Relaxed crystal structures

Nb2RhC (R-3m), relaxed in PBEsol:
{"group": "R-3m", "cell": {"a": 3.059, "c": 20.236}, "sites": [["Nb", "6c", 0, 0, 0.2721], ["C", "3a", 0, 0, 0], ["Rh", "3b", 0, 0, 0.5]]}

Nb2CH (R-3m), relaxed in r2SCAN:
{"group": "R-3m", "cell": {"a": 3.12, "c": 15.308}, "sites": [["Nb", "6c", 0, 0, 0.2525], ["C", "3a", 0, 0, 0], ["H", "3b", 0, 0, 0.5]]}

Ta2CuC (R-3m), relaxed in r2SCAN:
{"group": "R-3m", "cell": {"a": 3.092, "c": 19.841}, "sites": [["Ta", "6c", 0, 0, 0.2712], ["C", "3a", 0, 0, 0], ["Cu", "3b", 0, 0, 0.5]]}

Ta2CuC (P63/mmc), relaxed in r2SCAN:
{"group": "P6_3/mmc", "cell": {"a": 3.1, "c": 13.198}, "sites": [["Ta", "4f", "1/3", "2/3", 0.0928], ["Cu", "2d", "1/3", "2/3", 0.75], ["C", "2a", 0, 0, 0]]}

Mo2CH (R-3m), relaxed in r2SCAN:
{"group": "R-3m", "cell": {"a": 2.98, "c": 14.773}, "sites": [["Mo", "6c", 0, 0, 0.2468], ["C", "3a", 0, 0, 0], ["H", "3b", 0, 0, 0.5]]}
